Relaxed structures from a DFT study of an adlayer of SiH on Co/Si-terminated CoSi(100)

They can include metastable forms and reference structures, such as a clean host or a free molecule. Learned potentials proposed many of the starting structures, and made any amorphous part.

A slab (Co48H12Si60), relaxed in rev-vdW-DF2 with the first 48 atoms held:
120
Lattice="12.4992 0 0 -3.1248 9.3744 0 0 0 25" pbc="T T F"
Co 0 2.219 6
Co 6.25 2.219 6
Co 3.125 5.344 6
Co 9.374 5.344 6
Co 0 8.469 6
Co 6.25 8.469 6
Si 0.983 0 6.055
Si 7.232 0 6.055
Si 4.107 3.125 6.055
Si 10.357 3.125 6.055
Si 0.983 6.25 6.055
Si 7.232 6.25 6.055
Si 4.687 0.58 6.874
Si 10.937 0.58 6.874
Co 2.468 1.562 6.929
Co 8.718 1.562 6.929
Si 1.562 3.704 6.874
Si 7.812 3.704 6.874
Co -0.657 4.687 6.929
Co 5.593 4.687 6.929
Si -1.562 6.829 6.874
Si 4.687 6.829 6.874
Co 2.468 7.812 6.929
Co 8.718 7.812 6.929
Co 4.687 2.468 8.21
Co 10.937 2.468 8.21
Co 1.562 5.593 8.21
Co 7.812 5.593 8.21
Co -1.562 8.718 8.21
Co 4.687 8.718 8.21
Si 0.58 1.562 8.264
Si 6.829 1.562 8.264
Si 3.704 4.687 8.264
Si 9.954 4.687 8.264
Si 0.58 7.812 8.264
Si 6.829 7.812 8.264
Co 5.344 0 9.139
Co 11.594 0 9.139
Si 3.125 0.983 9.084
Si 9.374 0.983 9.084
Co 2.219 3.125 9.139
Co 8.469 3.125 9.139
Si 0 4.107 9.084
Si 6.25 4.107 9.084
Co -0.906 6.25 9.139
Co 5.344 6.25 9.139
Si 3.125 7.232 9.084
Si 9.374 7.232 9.084
Co -0.001 2.237 10.439
Co 6.25 2.192 10.42
Co 3.114 5.341 10.397
Co 9.39 5.34 10.442
Co -0.009 8.455 10.435
Co 6.244 8.465 10.413
Si 0.984 0.01 10.512
Si 4.116 3.091 10.468
Si 10.362 3.14 10.513
Si 7.245 6.243 10.474
Si 0.966 6.253 10.497
Si 4.099 9.366 10.484
Si 4.666 0.53 11.335
Si 10.944 0.592 11.275
Co 8.735 1.542 11.34
Si 1.57 3.712 11.282
Si 7.824 3.686 11.285
Co 5.645 4.656 11.289
Si 4.692 6.824 11.271
Si -1.548 6.851 11.319
Co 2.473 7.78 11.344
Co 8.737 7.802 11.317
Co 2.479 1.558 11.35
Co -0.639 4.704 11.441
Si 3.762 4.702 12.548
Co 4.725 2.429 12.648
Si 6.818 1.526 12.687
Co 10.95 2.443 12.689
Co 1.608 5.578 12.677
Co 7.842 5.571 12.667
Si 6.827 7.815 12.662
Co 4.707 8.694 12.658
Co -1.529 8.763 12.709
Si 0.615 1.622 12.794
Si 9.95 4.692 12.758
Si 0.599 7.758 12.813
Si 9.412 0.808 13.507
Co 8.424 3.033 13.498
Co 2.311 3.198 13.501
Si 6.273 3.973 13.497
Co 5.399 6.17 13.461
Si 3.195 7.076 13.527
Si 9.381 7.114 13.455
Co 8.455 9.309 13.453
Si 3.131 0.99 13.61
Si 0.084 3.967 13.601
Co 2.29 9.194 13.565
Co -1.003 6.28 13.669
Si 10.281 2.939 14.887
Si 4.186 3.159 14.855
Si 2.195 5.021 14.879
Si 7.238 6.207 14.865
Si 4.123 9.267 14.913
Si -2.291 9.348 14.986
Si 7.848 2.076 15.381
Si -1.164 4.887 15.424
Si 4.488 5.521 15.367
Si 7.929 8.373 15.387
Si 1.074 9.049 15.413
Si -0.803 7.628 15.555
H 0.975 1.233 15.8
H 10.564 1.922 15.972
H 7.466 5.208 15.973
H 4.403 8.299 16.034
H 4.322 2.282 16.072
H 1.345 5.163 16.11
H 4.664 0.141 16.773
H 7.861 2.527 16.822
H -0.694 4.908 16.844
H 4.801 5.822 16.805
H 7.678 8.869 16.79
H -0.98 7.229 17.001

A slab (Co48H12Si60), relaxed in rev-vdW-DF2 with the first 48 atoms held:
120
Lattice="12.4992 0 0 -3.1248 9.3744 0 0 0 25" pbc="T T F"
Co 0 2.219 6
Co 6.25 2.219 6
Co 3.125 5.344 6
Co 9.374 5.344 6
Co 0 8.469 6
Co 6.25 8.469 6
Si 0.983 0 6.055
Si 7.232 0 6.055
Si 4.107 3.125 6.055
Si 10.357 3.125 6.055
Si 0.983 6.25 6.055
Si 7.232 6.25 6.055
Si 4.687 0.58 6.874
Si 10.937 0.58 6.874
Co 2.468 1.562 6.929
Co 8.718 1.562 6.929
Si 1.562 3.704 6.874
Si 7.812 3.704 6.874
Co -0.657 4.687 6.929
Co 5.593 4.687 6.929
Si -1.562 6.829 6.874
Si 4.687 6.829 6.874
Co 2.468 7.812 6.929
Co 8.718 7.812 6.929
Co 4.687 2.468 8.21
Co 10.937 2.468 8.21
Co 1.562 5.593 8.21
Co 7.812 5.593 8.21
Co -1.562 8.718 8.21
Co 4.687 8.718 8.21
Si 0.58 1.562 8.264
Si 6.829 1.562 8.264
Si 3.704 4.687 8.264
Si 9.954 4.687 8.264
Si 0.58 7.812 8.264
Si 6.829 7.812 8.264
Co 5.344 0 9.139
Co 11.594 0 9.139
Si 3.125 0.983 9.084
Si 9.374 0.983 9.084
Co 2.219 3.125 9.139
Co 8.469 3.125 9.139
Si 0 4.107 9.084
Si 6.25 4.107 9.084
Co -0.906 6.25 9.139
Co 5.344 6.25 9.139
Si 3.125 7.232 9.084
Si 9.374 7.232 9.084
Co -0.006 2.208 10.424
Co 6.242 2.198 10.431
Co 3.124 5.338 10.393
Co 9.381 5.354 10.437
Co -0.007 8.467 10.419
Co 6.26 8.473 10.437
Si 0.979 -0.001 10.508
Si 4.114 3.087 10.473
Si 10.351 3.134 10.492
Si 0.975 6.261 10.461
Si 7.251 6.271 10.505
Si 4.107 9.37 10.49
Si 4.681 0.54 11.335
Si 10.95 0.582 11.307
Co 8.724 1.561 11.344
Si 1.546 3.704 11.259
Si 7.831 3.709 11.289
Co -0.659 4.674 11.339
Co 5.634 4.667 11.293
Si -1.562 6.827 11.301
Si 4.703 6.827 11.276
Co 2.485 7.786 11.327
Co 2.495 1.549 11.351
Co 8.724 7.83 11.44
Si 3.738 4.682 12.547
Co 1.602 5.589 12.61
Si 6.803 1.537 12.724
Si 0.634 1.603 12.744
Co 4.689 2.437 12.701
Co 10.958 2.424 12.668
Co 7.831 5.577 12.684
Si 0.603 7.769 12.731
Co -1.537 8.716 12.668
Co 4.723 8.684 12.667
Si 6.845 7.857 12.766
Si 9.97 4.635 12.883
Si 9.325 0.888 13.505
Co 8.408 3.054 13.515
Co 2.228 3.19 13.464
Si 6.27 3.968 13.45
Si 0.001 4.056 13.491
Co 5.366 6.138 13.473
Co -0.879 6.167 13.464
Si 3.177 7.074 13.524
Si 3.131 0.96 13.608
Si 9.493 7.015 13.594
Co 2.282 9.195 13.567
Co 11.589 0.119 13.729
Si 2.037 5.013 14.838
Si 4.02 3.181 14.889
Si 7.133 6.137 14.894
Si 4.142 9.289 14.911
Si 11.396 2.013 14.982
Si -1.883 9.215 14.953
Si 4.369 5.516 15.361
Si -0.708 7.224 15.438
Si 1.019 8.905 15.381
Si 7.561 2.153 15.515
Si 8.218 8.093 15.451
Si 9.535 3.216 15.601
H 0.088 2.482 15.772
H 1.307 0.905 16.007
H 7.33 5.14 16.008
H 4.474 8.3 15.997
H 4.022 2.324 16.126
H 6.366 2.83 16.135
H 1.173 5.141 16.061
H 9.774 4.515 16.316
H 4.498 0.061 16.752
H 4.626 5.887 16.794
H -0.909 6.664 16.826
H 8.534 8.279 16.912

A slab (Co48H12Si60), relaxed in rev-vdW-DF2 with the first 48 atoms held:
120
Lattice="12.4992 0 0 -3.1248 9.3744 0 0 0 25" pbc="T T F"
Co 0 2.219 6
Co 6.25 2.219 6
Co 3.125 5.344 6
Co 9.374 5.344 6
Co 0 8.469 6
Co 6.25 8.469 6
Si 0.983 0 6.055
Si 7.232 0 6.055
Si 4.107 3.125 6.055
Si 10.357 3.125 6.055
Si 0.983 6.25 6.055
Si 7.232 6.25 6.055
Si 4.687 0.58 6.874
Si 10.937 0.58 6.874
Co 2.468 1.562 6.929
Co 8.718 1.562 6.929
Si 1.562 3.704 6.874
Si 7.812 3.704 6.874
Co -0.657 4.687 6.929
Co 5.593 4.687 6.929
Si -1.562 6.829 6.874
Si 4.687 6.829 6.874
Co 2.468 7.812 6.929
Co 8.718 7.812 6.929
Co 4.687 2.468 8.21
Co 10.937 2.468 8.21
Co 1.562 5.593 8.21
Co 7.812 5.593 8.21
Co -1.562 8.718 8.21
Co 4.687 8.718 8.21
Si 0.58 1.562 8.264
Si 6.829 1.562 8.264
Si 3.704 4.687 8.264
Si 9.954 4.687 8.264
Si 0.58 7.812 8.264
Si 6.829 7.812 8.264
Co 5.344 0 9.139
Co 11.594 0 9.139
Si 3.125 0.983 9.084
Si 9.374 0.983 9.084
Co 2.219 3.125 9.139
Co 8.469 3.125 9.139
Si 0 4.107 9.084
Si 6.25 4.107 9.084
Co -0.906 6.25 9.139
Co 5.344 6.25 9.139
Si 3.125 7.232 9.084
Si 9.374 7.232 9.084
Co 0.01 2.23 10.43
Co 6.225 2.206 10.396
Co 3.116 5.343 10.4
Co -0.01 8.445 10.43
Co 6.267 8.472 10.427
Si 4.103 3.109 10.458
Si 10.364 3.142 10.49
Co 9.385 5.342 10.453
Si 0.969 6.253 10.496
Si 7.25 6.265 10.494
Si -2.137 9.368 10.508
Si 4.105 9.358 10.476
Si 4.66 0.53 11.324
Si 10.967 0.582 11.281
Co 2.483 1.547 11.334
Co 8.721 1.553 11.313
Si 1.566 3.716 11.28
Si 7.816 3.698 11.284
Co 5.64 4.676 11.296
Si -1.553 6.816 11.33
Si 4.696 6.827 11.274
Co 2.477 7.785 11.348
Co -0.651 4.686 11.439
Co 8.737 7.824 11.407
Si 6.743 1.594 12.581
Co 10.979 2.41 12.634
Co 4.657 2.459 12.624
Si 3.746 4.721 12.556
Co 4.736 8.69 12.627
Co 1.602 5.587 12.681
Co 7.82 5.563 12.679
Si 6.851 7.857 12.728
Co -1.515 8.699 12.689
Si 0.658 1.607 12.752
Si 9.907 4.589 12.802
Si 0.617 7.744 12.795
Si 9.414 0.883 13.432
Co 8.345 2.941 13.52
Co 2.28 3.187 13.494
Si 6.248 3.959 13.507
Co 5.395 6.176 13.467
Si 3.151 0.969 13.6
Si 0.046 3.96 13.592
Si 9.425 7.047 13.553
Si 3.213 7.137 13.594
Co 2.323 9.262 13.556
Co 11.615 0.09 13.683
Co -0.953 6.156 13.662
Si 7.358 0.595 14.646
Si 4.14 3.187 14.866
Si 2.151 5.012 14.871
Si 7.18 6.179 14.889
Si -1.944 9.248 14.945
Si 11.278 2.019 15.023
Si -1.361 4.749 15.416
Si 4.434 5.565 15.362
Si 1.153 8.963 15.398
Si 9.339 3.232 15.515
Si 8.185 8.173 15.468
Si -0.646 7.432 15.562
H 1.348 1.016 15.897
H -0.102 2.15 16.017
H 7.391 5.168 15.989
H 7.688 0.399 16.101
H 4.277 2.312 16.085
H 1.316 5.141 16.111
H 4.68 0.087 16.765
H -0.687 4.758 16.758
H 4.714 5.924 16.794
H 8.777 3.113 16.908
H 8.444 8.4 16.935
H -0.803 7.061 17.015

A slab (Co48H12Si60), relaxed in rev-vdW-DF2 with the first 48 atoms held:
120
Lattice="12.4992 0 0 -3.1248 9.3744 0 0 0 25" pbc="T T F"
Co 0 2.219 6
Co 6.25 2.219 6
Co 3.125 5.344 6
Co 9.374 5.344 6
Co 0 8.469 6
Co 6.25 8.469 6
Si 0.983 0 6.055
Si 7.232 0 6.055
Si 4.107 3.125 6.055
Si 10.357 3.125 6.055
Si 0.983 6.25 6.055
Si 7.232 6.25 6.055
Si 4.687 0.58 6.874
Si 10.937 0.58 6.874
Co 2.468 1.562 6.929
Co 8.718 1.562 6.929
Si 1.562 3.704 6.874
Si 7.812 3.704 6.874
Co -0.657 4.687 6.929
Co 5.593 4.687 6.929
Si -1.562 6.829 6.874
Si 4.687 6.829 6.874
Co 2.468 7.812 6.929
Co 8.718 7.812 6.929
Co 4.687 2.468 8.21
Co 10.937 2.468 8.21
Co 1.562 5.593 8.21
Co 7.812 5.593 8.21
Co -1.562 8.718 8.21
Co 4.687 8.718 8.21
Si 0.58 1.562 8.264
Si 6.829 1.562 8.264
Si 3.704 4.687 8.264
Si 9.954 4.687 8.264
Si 0.58 7.812 8.264
Si 6.829 7.812 8.264
Co 5.344 0 9.139
Co 11.594 0 9.139
Si 3.125 0.983 9.084
Si 9.374 0.983 9.084
Co 2.219 3.125 9.139
Co 8.469 3.125 9.139
Si 0 4.107 9.084
Si 6.25 4.107 9.084
Co -0.906 6.25 9.139
Co 5.344 6.25 9.139
Si 3.125 7.232 9.084
Si 9.374 7.232 9.084
Co 0.002 2.223 10.426
Co 6.25 2.199 10.43
Co 3.127 5.347 10.411
Co 9.385 5.341 10.437
Co 0 8.459 10.435
Co 6.243 8.456 10.421
Si 0.99 0.003 10.502
Si 4.12 3.109 10.483
Si 10.354 3.13 10.497
Si 7.241 6.244 10.476
Si 0.974 6.256 10.487
Si 4.106 9.369 10.49
Si 4.68 0.546 11.335
Si 10.943 0.574 11.271
Co 2.501 1.551 11.339
Si 1.583 3.711 11.254
Si 7.827 3.692 11.29
Co 5.626 4.674 11.321
Si 4.702 6.819 11.295
Si -1.546 6.851 11.31
Co 2.482 7.79 11.338
Co 8.74 7.797 11.317
Co 8.739 1.544 11.356
Co -0.663 4.7 11.375
Si 3.746 4.715 12.64
Co 1.608 5.577 12.637
Si 6.825 1.544 12.704
Co 10.961 2.433 12.664
Co 4.724 2.462 12.68
Co 7.839 5.586 12.657
Si 6.825 7.792 12.692
Co 4.718 8.685 12.671
Co -1.523 8.752 12.698
Si 0.623 1.568 12.758
Si 9.957 4.71 12.764
Si 0.611 7.753 12.804
Co 2.275 3.146 13.441
Si 0.057 3.915 13.408
Si 9.401 7.106 13.448
Co 8.462 9.303 13.444
Si 9.424 0.811 13.532
Co 8.463 3.056 13.507
Si 6.296 3.974 13.482
Si 3.177 7.082 13.482
Si 3.144 0.975 13.591
Co 5.375 6.141 13.591
Co 2.292 9.209 13.555
Co -0.973 6.266 13.653
Si 10.373 3 14.858
Si 4.01 3.214 14.918
Si 7.312 6.188 14.89
Si 4.121 9.269 14.915
Si 1.631 4.813 14.986
Si -2.278 9.335 14.986
Si 7.931 2.055 15.382
Si 7.964 8.38 15.392
Si 1.104 9.034 15.41
Si -0.853 4.886 15.469
Si -0.774 7.619 15.551
Si 4.74 5.377 15.661
H 1.004 1.231 15.779
H 10.615 1.936 15.914
H 7.806 5.191 15.896
H 4.24 2.209 16.023
H 4.396 8.329 16.052
H 3.696 6.186 16.384
H 4.697 0.11 16.774
H 8.018 2.456 16.835
H 5.675 4.995 16.78
H 7.617 8.915 16.758
H -0.883 4.975 16.963
H -0.935 7.262 17.008

A slab (Co48H13Si61), relaxed in rev-vdW-DF2 with the first 48 atoms held:
122
Lattice="12.4992 0 0 -3.1248 9.3744 0 0 0 25" pbc="T T F"
Co 0 2.219 6
Co 6.25 2.219 6
Co 3.125 5.344 6
Co 9.374 5.344 6
Co 0 8.469 6
Co 6.25 8.469 6
Si 0.983 0 6.055
Si 7.232 0 6.055
Si 4.107 3.125 6.055
Si 10.357 3.125 6.055
Si 0.983 6.25 6.055
Si 7.232 6.25 6.055
Si 4.687 0.58 6.874
Si 10.937 0.58 6.874
Co 2.468 1.562 6.929
Co 8.718 1.562 6.929
Si 1.562 3.704 6.874
Si 7.812 3.704 6.874
Co -0.657 4.687 6.929
Co 5.593 4.687 6.929
Si -1.562 6.829 6.874
Si 4.687 6.829 6.874
Co 2.468 7.812 6.929
Co 8.718 7.812 6.929
Co 4.687 2.468 8.21
Co 10.937 2.468 8.21
Co 1.562 5.593 8.21
Co 7.812 5.593 8.21
Co -1.562 8.718 8.21
Co 4.687 8.718 8.21
Si 0.58 1.562 8.264
Si 6.829 1.562 8.264
Si 3.704 4.687 8.264
Si 9.954 4.687 8.264
Si 0.58 7.812 8.264
Si 6.829 7.812 8.264
Co 5.344 0 9.139
Co 11.594 0 9.139
Si 3.125 0.983 9.084
Si 9.374 0.983 9.084
Co 2.219 3.125 9.139
Co 8.469 3.125 9.139
Si 0 4.107 9.084
Si 6.25 4.107 9.084
Co -0.906 6.25 9.139
Co 5.344 6.25 9.139
Si 3.125 7.232 9.084
Si 9.374 7.232 9.084
Co 0.005 2.227 10.43
Co 6.245 2.198 10.432
Co 3.115 5.337 10.392
Co 9.384 5.347 10.447
Co -0.008 8.448 10.429
Co 6.263 8.476 10.431
Si 4.113 3.088 10.462
Si 10.362 3.142 10.494
Si 0.967 6.255 10.486
Si 7.25 6.272 10.487
Si -2.138 9.372 10.503
Si 4.107 9.368 10.476
Si 4.668 0.525 11.333
Si 10.957 0.589 11.293
Co 2.493 1.545 11.333
Co 8.723 1.567 11.338
Si 1.564 3.71 11.266
Si 7.817 3.707 11.286
Co 5.632 4.678 11.279
Si -1.555 6.828 11.321
Si 4.693 6.834 11.26
Co 2.479 7.782 11.331
Co -0.653 4.69 11.428
Co 8.736 7.83 11.403
Si 3.738 4.694 12.534
Co 10.968 2.415 12.65
Co 4.747 8.69 12.647
Si 6.795 1.518 12.672
Si 0.648 1.611 12.736
Co 4.691 2.429 12.657
Co 1.586 5.577 12.661
Co 7.82 5.586 12.669
Si 6.858 7.861 12.722
Co -1.53 8.715 12.682
Si 9.93 4.644 12.791
Si 0.607 7.753 12.785
Si 6.215 4.014 13.442
Si 9.36 0.898 13.477
Co 2.273 3.189 13.47
Co 5.372 6.18 13.452
Si 3.177 7.072 13.506
Si 3.136 0.967 13.603
Co 8.361 3.065 13.55
Si 0.049 3.964 13.576
Co -0.95 6.199 13.642
Si 9.422 7.071 13.561
Co 2.304 9.201 13.583
Co 11.592 0.1 13.699
Si 4.091 3.178 14.872
Si 2.155 5.014 14.852
Si 7.161 6.169 14.874
Si 4.21 9.121 14.872
Si -1.958 9.268 14.934
Si 11.317 2.018 15.011
Si 7.368 2.014 15.206
Si -1.238 4.828 15.41
Si 4.448 5.511 15.353
Si 1.072 9.01 15.407
Si 8.168 8.154 15.467
Si 9.489 3.336 15.57
Si -0.685 7.45 15.574
H 1.339 1.017 15.907
H -0.057 2.199 15.986
H 7.379 5.153 15.971
H 4.493 8.223 16.041
H 4.108 2.324 16.109
H 1.32 5.156 16.09
H 6.507 2.604 16.288
H 4.61 0.158 16.763
H -0.612 4.777 16.771
H 4.737 5.832 16.793
H 8.466 8.352 16.93
H 8.976 3.309 16.995
H -0.868 7.098 17.03

A slab (Co48H13Si61), relaxed in rev-vdW-DF2 with the first 48 atoms held:
122
Lattice="12.4992 0 0 -3.1248 9.3744 0 0 0 25" pbc="T T F"
Co 0 2.219 6
Co 6.25 2.219 6
Co 3.125 5.344 6
Co 9.374 5.344 6
Co 0 8.469 6
Co 6.25 8.469 6
Si 0.983 0 6.055
Si 7.232 0 6.055
Si 4.107 3.125 6.055
Si 10.357 3.125 6.055
Si 0.983 6.25 6.055
Si 7.232 6.25 6.055
Si 4.687 0.58 6.874
Si 10.937 0.58 6.874
Co 2.468 1.562 6.929
Co 8.718 1.562 6.929
Si 1.562 3.704 6.874
Si 7.812 3.704 6.874
Co -0.657 4.687 6.929
Co 5.593 4.687 6.929
Si -1.562 6.829 6.874
Si 4.687 6.829 6.874
Co 2.468 7.812 6.929
Co 8.718 7.812 6.929
Co 4.687 2.468 8.21
Co 10.937 2.468 8.21
Co 1.562 5.593 8.21
Co 7.812 5.593 8.21
Co -1.562 8.718 8.21
Co 4.687 8.718 8.21
Si 0.58 1.562 8.264
Si 6.829 1.562 8.264
Si 3.704 4.687 8.264
Si 9.954 4.687 8.264
Si 0.58 7.812 8.264
Si 6.829 7.812 8.264
Co 5.344 0 9.139
Co 11.594 0 9.139
Si 3.125 0.983 9.084
Si 9.374 0.983 9.084
Co 2.219 3.125 9.139
Co 8.469 3.125 9.139
Si 0 4.107 9.084
Si 6.25 4.107 9.084
Co -0.906 6.25 9.139
Co 5.344 6.25 9.139
Si 3.125 7.232 9.084
Si 9.374 7.232 9.084
Co 0.006 2.23 10.426
Co 6.251 2.207 10.424
Co 3.12 5.337 10.43
Co 9.389 5.339 10.438
Co -0.003 8.457 10.441
Co 6.246 8.453 10.412
Si 4.117 3.124 10.483
Si 10.361 3.138 10.489
Si 0.978 6.248 10.508
Si 7.239 6.239 10.474
Si -2.139 9.373 10.497
Si 4.107 9.371 10.479
Si 4.698 0.566 11.299
Si 10.94 0.575 11.258
Co 8.737 1.546 11.331
Co 2.47 1.564 11.32
Si 1.589 3.705 11.293
Si 7.839 3.683 11.293
Co 5.619 4.674 11.329
Si 4.689 6.819 11.295
Si -1.535 6.852 11.314
Co 2.469 7.8 11.34
Co 8.745 7.793 11.305
Co -0.645 4.702 11.392
Co 10.961 2.434 12.64
Co 4.71 8.715 12.647
Si 6.833 1.548 12.703
Co 4.738 2.479 12.657
Si 3.747 4.703 12.721
Co 1.616 5.546 12.706
Co 7.855 5.578 12.65
Si 6.821 7.813 12.68
Co -1.538 8.756 12.723
Si 0.613 1.556 12.767
Si 9.962 4.685 12.768
Si 0.617 7.743 12.836
Si 3.194 0.905 13.398
Si 0.025 3.889 13.44
Si 9.394 7.084 13.414
Co 8.434 9.3 13.419
Si 9.413 0.824 13.497
Co 8.491 3.001 13.542
Si 6.364 3.995 13.451
Co 5.387 6.194 13.53
Si 3.176 7.143 13.474
Co 2.274 3.109 13.62
Co 2.241 9.269 13.569
Co -0.966 6.263 13.655
Si 10.348 2.966 14.866
Si 4.413 3.359 14.91
Si 7.282 6.207 14.864
Si 4.136 9.313 14.896
Si 1.511 4.887 15.029
Si -2.385 9.124 15.025
Si 7.877 8.403 15.407
Si -0.954 4.891 15.472
Si 1.094 9.261 15.534
Si 7.744 2.164 15.552
Si 4.677 5.599 15.607
Si -0.66 7.63 15.559
H 0.978 1.119 15.687
Si 2.78 1.937 15.652
H 10.718 1.9 15.864
H 7.663 5.188 15.902
H 6.415 2.752 16.012
H 3.341 6.175 16.036
H 4.402 8.295 15.976
H 7.292 9.001 16.658
H 8.553 2.132 16.823
H 4.891 0.007 16.884
H 5.467 5.589 16.889
H 2.25 2.257 17.023
H -1.042 4.986 16.965
H -0.791 7.209 17.003

A slab (Co48H13Si61), relaxed in rev-vdW-DF2 with the first 48 atoms held:
122
Lattice="12.4992 0 0 -3.1248 9.3744 0 0 0 25" pbc="T T F"
Co 0 2.219 6
Co 6.25 2.219 6
Co 3.125 5.344 6
Co 9.374 5.344 6
Co 0 8.469 6
Co 6.25 8.469 6
Si 0.983 0 6.055
Si 7.232 0 6.055
Si 4.107 3.125 6.055
Si 10.357 3.125 6.055
Si 0.983 6.25 6.055
Si 7.232 6.25 6.055
Si 4.687 0.58 6.874
Si 10.937 0.58 6.874
Co 2.468 1.562 6.929
Co 8.718 1.562 6.929
Si 1.562 3.704 6.874
Si 7.812 3.704 6.874
Co -0.657 4.687 6.929
Co 5.593 4.687 6.929
Si -1.562 6.829 6.874
Si 4.687 6.829 6.874
Co 2.468 7.812 6.929
Co 8.718 7.812 6.929
Co 4.687 2.468 8.21
Co 10.937 2.468 8.21
Co 1.562 5.593 8.21
Co 7.812 5.593 8.21
Co -1.562 8.718 8.21
Co 4.687 8.718 8.21
Si 0.58 1.562 8.264
Si 6.829 1.562 8.264
Si 3.704 4.687 8.264
Si 9.954 4.687 8.264
Si 0.58 7.812 8.264
Si 6.829 7.812 8.264
Co 5.344 0 9.139
Co 11.594 0 9.139
Si 3.125 0.983 9.084
Si 9.374 0.983 9.084
Co 2.219 3.125 9.139
Co 8.469 3.125 9.139
Si 0 4.107 9.084
Si 6.25 4.107 9.084
Co -0.906 6.25 9.139
Co 5.344 6.25 9.139
Si 3.125 7.232 9.084
Si 9.374 7.232 9.084
Co -0.014 2.217 10.441
Co 6.236 2.192 10.424
Co 3.112 5.326 10.42
Co 9.379 5.332 10.435
Co 0.021 8.469 10.419
Co 6.246 8.473 10.424
Si 4.113 3.103 10.482
Si 10.355 3.123 10.526
Si 0.982 6.267 10.488
Si 7.239 6.259 10.469
Si -2.119 9.363 10.456
Si 4.1 9.363 10.49
Si 10.93 0.606 11.301
Co 8.752 1.548 11.341
Si 1.544 3.717 11.294
Si 7.83 3.697 11.269
Co 5.623 4.666 11.274
Si -1.569 6.838 11.288
Si 4.685 6.808 11.294
Co 2.481 7.78 11.348
Co 8.715 7.822 11.308
Si 4.68 0.555 11.358
Co 2.524 1.587 11.36
Co -0.668 4.713 11.386
Si 0.621 1.447 12.57
Si 3.755 4.636 12.65
Co -1.531 8.688 12.579
Si 6.804 1.532 12.653
Co 1.618 5.588 12.688
Co 7.872 5.62 12.652
Si 6.836 7.838 12.707
Co 4.716 8.69 12.661
Co 4.686 2.479 12.771
Co 10.971 2.481 12.836
Si 9.941 4.718 12.767
Si 0.595 7.783 12.831
Si 6.342 4.03 13.355
Si 9.367 0.844 13.529
Co 8.417 3.03 13.495
Si 0.001 4.228 13.507
Co 5.402 6.146 13.485
Si 3.207 7.122 13.537
Si 9.371 7.219 13.475
Co 2.295 9.226 13.529
Co 8.434 9.368 13.542
Si 3.094 0.991 13.634
Co 2.08 3.143 13.624
Co -1.048 6.317 13.76
Si 0.124 2.129 14.762
Si 2.281 5.109 14.915
Si 7.251 6.197 14.858
Si 4.109 9.373 14.915
Si 10.012 3.018 15.046
H 2.292 3.307 15.145
Si 5.019 2.913 15.151
Si 7.332 2.33 15.424
Si 4.59 5.263 15.422
Si 1.023 9.042 15.358
Si -1.232 4.912 15.512
Si 7.696 8.407 15.498
Si -0.947 7.79 15.577
H 7.557 5.18 15.928
H 1.296 5.329 16.032
H 4.296 8.378 16.03
Si -2.738 9.33 15.97
H 10.178 1.966 16.119
H 4.147 2.104 16.08
H 6.574 8.984 16.321
H 4.663 0.037 16.732
H 7.871 2.631 16.806
H 4.858 5.824 16.797
H -0.738 4.977 16.924
H -0.915 7.236 16.993
H 0.453 0.532 17.366
